Relaxed crystal structures

Bi4Sb2S9 (C2/c), relaxed in r2SCAN+rVV10:
{"group": "C2/c", "cell": {"a": 11.401, "b": 7.698, "c": 18.958, "beta": 88.01}, "sites": [["Bi", "8f", 0.166, 0.0097, 0.4803], ["Bi", "8f", 0.163, 0.0125, 0.6793], ["Sb", "8f", 0.0095, 0.5002, 0.8457], ["S", "4e", 0, 0.7368, 0.25], ["S", "8f", 0.0174, 0.1599, 0.0731], ["S", "8f", 0.1506, 0.3332, 0.2657], ["S", "8f", 0.1582, 0.2522, 0.5791], ["S", "8f", 0.1767, 0.3496, 0.9035]]}
